Relaxed structures: Im-3m Li(110) on P4/mmm NbIr(100)

4 cells of Li(110) on 3 of NbIr(100), with [1-10] along [011]; the film is strained by +0.6% and −3.9% in the plane and +0.8% along its normal. The learned potential PET-MAD placed the film on the substrate, for up to three pairs of terminations. DFT then relaxed up to 6 Å on each side of the interface, with the rest of the substrate held and the rest of the film rigid, and the same atoms of each slab alone.

The interface (Ir15Li20Nb15), relaxed in r2SCAN+rVV10:
50
Lattice="2.8529 3.857 0 -5.7058 3.857 0 0 0 38.4" pbc="T T F"
Nb 0 0.002 7.338
Nb -2.853 3.859 7.338
Nb 0 3.859 7.338
Ir -1.426 1.928 8.535
Ir 1.427 1.928 8.535
Ir -1.426 5.785 8.535
Nb 0 0.001 10.057
Nb -2.853 3.858 10.057
Nb 0 3.858 10.057
Ir -1.426 1.928 11.47
Ir 1.427 1.928 11.47
Ir -1.426 5.785 11.47
Nb 0 0 12.891
Nb -2.853 3.857 12.891
Nb 0 3.857 12.891
Ir -1.426 1.929 14.317
Ir 1.426 1.929 14.317
Ir -1.426 5.785 14.317
Nb 0 3.857 15.749
Nb -2.846 3.857 15.763
Nb 2.846 3.857 15.764
Ir -1.426 1.929 17.15
Ir -4.273 5.772 17.145
Ir -1.432 5.8 17.145
Nb 0.001 3.858 18.71
Nb -5.693 3.861 18.768
Nb -2.864 3.854 18.766
Ir -1.425 1.931 19.934
Ir 1.433 1.972 19.925
Ir -1.43 5.742 19.925
Li 0.005 3.864 21.559
Li 0.055 0.669 21.673
Li -2.905 3.204 21.667
Li -2.853 5.795 22.067
Li -1.409 1.955 23.821
Li -1.337 4.849 24.25
Li 1.371 2.928 24.262
Li -4.265 3.887 24.292
Li 0.029 1.022 26.711
Li -2.824 2.951 26.711
Li 0.029 3.915 26.711
Li -2.824 5.844 26.711
Li -1.4 1.985 29.137
Li 1.453 2.949 29.137
Li -4.253 3.913 29.137
Li -1.4 4.878 29.137
Li 0.024 1.028 31.508
Li -2.829 2.956 31.508
Li 0.024 3.92 31.508
Li -2.829 5.849 31.508

The strained slab of Im-3m Li(110) alone (Li20), relaxed in r2SCAN+rVV10:
20
Lattice="2.8529 3.857 0 -5.7058 3.857 0 0 0 23.04" pbc="T T F"
Li 0.051 1.06 6.56
Li -2.801 2.989 6.56
Li 0.051 3.953 6.56
Li -2.801 5.881 6.56
Li -1.373 2.021 9.001
Li 1.48 2.986 9.001
Li -4.226 3.95 9.001
Li -1.373 4.914 9.001
Li 0.054 1.056 11.517
Li -2.799 2.985 11.517
Li 0.054 3.949 11.517
Li -2.799 5.877 11.517
Li -1.375 2.018 13.943
Li 1.478 2.983 13.943
Li -4.228 3.947 13.943
Li -1.375 4.911 13.943
Li 0.049 1.061 16.314
Li -2.804 2.99 16.314
Li 0.049 3.954 16.314
Li -2.804 5.882 16.314

The interface (Ir15Li20Nb15), relaxed in r2SCAN+rVV10:
50
Lattice="2.8529 3.857 0 -5.7058 3.857 0 0 0 38.4" pbc="T T F"
Ir -1.422 1.931 7.175
Ir -4.275 5.788 7.175
Ir -1.422 5.788 7.175
Nb 0.001 0.006 8.331
Nb -2.852 3.863 8.331
Nb 0.001 3.863 8.331
Ir -1.426 1.929 9.881
Ir 1.427 1.929 9.881
Ir -1.426 5.786 9.881
Nb -0.002 0.003 11.305
Nb -2.855 3.86 11.305
Nb -0.002 3.86 11.305
Ir -1.426 1.929 12.738
Ir 1.426 1.929 12.738
Ir -1.426 5.785 12.738
Nb 0 0 14.165
Nb -2.853 3.857 14.165
Nb 0 3.857 14.165
Ir -1.431 1.936 15.561
Ir 1.425 1.93 15.558
Ir -1.422 5.777 15.561
Nb 2.849 3.857 16.916
Nb -2.849 3.86 16.986
Nb -0.005 3.856 16.998
Ir -1.438 1.922 18.471
Ir 1.421 1.923 18.464
Ir -1.421 5.801 18.474
Nb 2.825 3.857 19.582
Nb -2.738 3.895 19.742
Nb -0.111 3.827 19.77
Li -4.277 5.776 21.624
Li -1.456 1.362 21.739
Li -1.395 6.335 21.699
Li -1.47 3.861 22.47
Li -5.67 3.868 23.864
Li -2.852 1.946 24.412
Li 0.14 2.894 24.413
Li -2.963 4.878 24.466
Li -1.415 1.002 26.856
Li 1.438 1.966 26.856
Li -4.268 2.93 26.856
Li -1.415 3.895 26.856
Li 0.009 0.036 29.282
Li -2.844 1.964 29.282
Li 0.009 2.928 29.282
Li -2.844 4.857 29.282
Li -1.42 1.007 31.653
Li 1.433 1.971 31.653
Li -4.273 2.935 31.653
Li -1.42 3.9 31.653
